Relaxed surfaces of MgS (F-43m)

Miller indices refer to the conventional cell with roughly a = 5.6 Å. A slab's termination, or an adsorbate's site, needn't be the most stable one. Unless it was free, the lattice is the bulk crystal's, which may come from another functional.

A (110) slab (11 Mg and 11 S atoms), relaxed in r2SCAN+rVV10 with the first 6 atoms held:
22
Lattice="3.9879 0 0 0 5.6398 0 0 0 34.2597" pbc="T T F"
Mg 0 0 15.136
S 1.994 1.41 15.136
Mg 1.994 2.82 17.13
S 0 4.23 17.13
Mg 0 0 19.124
S 1.994 1.41 19.124
S 1.994 1.484 7.044
Mg 0 0.311 7.479
Mg 1.994 2.812 9.064
S 0 4.226 9.157
S 1.994 1.419 11.112
Mg 0 5.638 11.164
Mg 1.994 2.809 13.126
S 0 4.223 13.146
Mg 1.994 2.809 21.134
S 0 4.223 21.114
S 1.994 1.419 23.147
Mg 0 5.638 23.096
S 0 4.226 25.103
Mg 1.994 2.812 25.196
Mg 0 0.311 26.781
S 1.994 1.484 27.216
